Relaxed crystal structures

YScTe3 (P63/mmc), relaxed in r2SCAN+rVV10:
{"group": "P6_3/mmc", "cell": {"a": 4.713, "c": 18.1}, "sites": [["Y", "2a", 0, 0, 0], ["Sc", "2c", "1/3", "2/3", 0.25], ["Te", "2d", "1/3", "2/3", 0.75], ["Te", "4f", "1/3", "2/3", 0.087]]}

YScTe3 (Fddd), relaxed in r2SCAN+rVV10:
{"group": "Fddd", "origin": 2, "cell": {"a": 8.395, "b": 11.837, "c": 25.671}, "sites": [["Y", "16g", 0.125, 0.125, 0.0419], ["Sc", "16g", 0.125, 0.125, 0.8758], ["Te", "16e", 0.8661, 0.125, 0.125], ["Te", "32h", 0.6253, 0.3677, 0.0455]]}

YScTe3 (Fdd2), relaxed in r2SCAN+rVV10:
{"group": "Fdd2", "cell": {"a": 8.478, "b": 11.957, "c": 25.354}, "sites": [["Y", "8a", 0, 0, 0.083], ["Y", "8a", 0, 0, 0.2505], ["Sc", "8a", 0, 0, 0.9177], ["Sc", "8a", 0, 0, 0.75], ["Te", "16b", 0.2522, 0.005, 0.996], ["Te", "16b", 0.0106, 0.2555, 0.0826], ["Te", "16b", 0.0085, 0.2454, 0.9167]]}

YScTe3 (R-3), relaxed in r2SCAN+rVV10:
{"group": "R-3", "cell": {"a": 7.436, "c": 20.49}, "sites": [["Y", "6c", 0, 0, 0.3434], ["Sc", "6c", 0, 0, 0.1603], ["Te", "18f", 0.3229, 0.0113, 0.2468]]}

YScTe3 (Pnma), relaxed in r2SCAN+rVV10:
{"group": "Pnma", "cell": {"a": 7.846, "b": 10.653, "c": 7.14}, "sites": [["Y", "4c", 0.1197, 0.25, 0.95], ["Sc", "4b", 0, 0, 0.5], ["Te", "4c", 0.4597, 0.25, 0.1552], ["Te", "8d", 0.323, 0.0716, 0.6653]]}

YScTe3 (P2/m), relaxed in r2SCAN+rVV10:
{"group": "P2/m", "cell": {"a": 7.333, "b": 12.668, "c": 7.324, "beta": 109.49}, "sites": [["Y", "1d", 0.5, 0, 0], ["Y", "1h", 0.5, 0.5, 0.5], ["Y", "2l", 0.5, 0.1676, 0.5], ["Sc", "1b", 0, 0.5, 0], ["Sc", "1c", 0, 0, 0.5], ["Sc", "2k", 0, 0.3366, 0.5], ["Te", "2m", 0.2378, 0, 0.2445], ["Te", "2n", 0.7597, 0.5, 0.247], ["Te", "4o", 0.2346, 0.3345, 0.2437], ["Te", "4o", 0.7636, 0.1674, 0.2544]]}

YScTe3 (C2/c), relaxed in r2SCAN+rVV10:
{"group": "C2/c", "cell": {"a": 8.483, "b": 25.357, "c": 7.433, "beta": 126.44}, "sites": [["Y", "4e", 0, 0.8722, 0.25], ["Y", "4e", 0, 0.0416, 0.25], ["Sc", "4e", 0, 0.2069, 0.25], ["Sc", "4e", 0, 0.3728, 0.25], ["Te", "8f", 0.2578, 0.1285, 0.2615], ["Te", "8f", 0.2628, 0.0437, 0.7603], ["Te", "8f", 0.2555, 0.2096, 0.7409]]}

YScTe3 (P2/c), relaxed in r2SCAN+rVV10:
{"group": "P2/c", "cell": {"a": 7.339, "b": 25.343, "c": 7.322, "beta": 109.32}, "sites": [["Y", "2f", 0.5, 0.6216, 0.25], ["Y", "2f", 0.5, 0.7888, 0.25], ["Y", "2f", 0.5, 0.9583, 0.25], ["Y", "2f", 0.5, 0.1285, 0.25], ["Sc", "2e", 0, 0.8722, 0.25], ["Sc", "2e", 0, 0.7043, 0.25], ["Sc", "2e", 0, 0.5433, 0.25], ["Sc", "2e", 0, 0.3781, 0.25], ["Te", "4g", 0.2385, 0.0444, 0.9978], ["Te", "4g", 0.2342, 0.2113, 0.9942], ["Te", "4g", 0.2427, 0.3764, 1.0029], ["Te", "4g", 0.2373, 0.5395, 0.9945], ["Te", "4g", 0.2368, 0.7047, 0.9951], ["Te", "4g", 0.2382, 0.8734, 0.9983]]}

YScTe3 (Cmcm), relaxed in r2SCAN+rVV10:
{"group": "Cmcm", "cell": {"a": 4.137, "b": 13.653, "c": 10.378}, "sites": [["Y", "4c", 0, 0.75, 0.25], ["Sc", "4a", 0, 0, 0], ["Te", "4c", 0, 0.0856, 0.25], ["Te", "8f", 0, 0.3557, 0.061]]}

YScTe3 (C2/c), relaxed in r2SCAN+rVV10:
{"group": "C2/c", "cell": {"a": 8.461, "b": 76.131, "c": 7.299, "beta": 124.86}, "sites": [["Y", "4e", 0, 0.0146, 0.25], ["Y", "4e", 0, 0.0724, 0.25], ["Y", "4e", 0, 0.1291, 0.25], ["Y", "4e", 0, 0.3991, 0.25], ["Y", "4e", 0, 0.4566, 0.25], ["Y", "4e", 0, 0.9569, 0.25], ["Sc", "4e", 0, 0.2899, 0.25], ["Sc", "4e", 0, 0.3441, 0.25], ["Sc", "4e", 0, 0.6289, 0.25], ["Sc", "4e", 0, 0.684, 0.25], ["Sc", "4e", 0, 0.7363, 0.25], ["Sc", "4e", 0, 0.7902, 0.25], ["Te", "8f", 0.2561, 0.0144, 0.7587], ["Te", "8f", 0.2519, 0.0722, 0.7585], ["Te", "8f", 0.2526, 0.1297, 0.7607], ["Te", "8f", 0.2571, 0.1835, 0.7575], ["Te", "8f", 0.2509, 0.2364, 0.7576], ["Te", "8f", 0.2541, 0.0434, 0.2497], ["Te", "8f", 0.2524, 0.1011, 0.2399], ["Te", "8f", 0.264, 0.1564, 0.2597], ["Te", "8f", 0.2496, 0.2101, 0.2506]]}

Sc2Te3 (Pnma), relaxed in r2SCAN+rVV10:
{"group": "Pnma", "cell": {"a": 7.562, "b": 10.675, "c": 7.007}, "sites": [["Sc", "4c", 0.1222, 0.25, 0.9475], ["Sc", "4b", 0, 0, 0.5], ["Te", "4c", 0.451, 0.25, 0.1659], ["Te", "8d", 0.3264, 0.0822, 0.6658]]}

YScTe3 (P2/c), relaxed in r2SCAN+rVV10:
{"group": "P2/c", "cell": {"a": 7.416, "b": 12.7, "c": 7.264, "beta": 109.02}, "sites": [["Y", "2e", 0, 0.0867, 0.25], ["Y", "2f", 0.5, 0.2566, 0.25], ["Sc", "2e", 0, 0.4151, 0.25], ["Sc", "2e", 0, 0.7458, 0.25], ["Te", "4g", 0.2362, 0.4194, 0.9948], ["Te", "4g", 0.2479, 0.2585, 0.5059], ["Te", "4g", 0.2497, 0.0899, 0.9878]]}
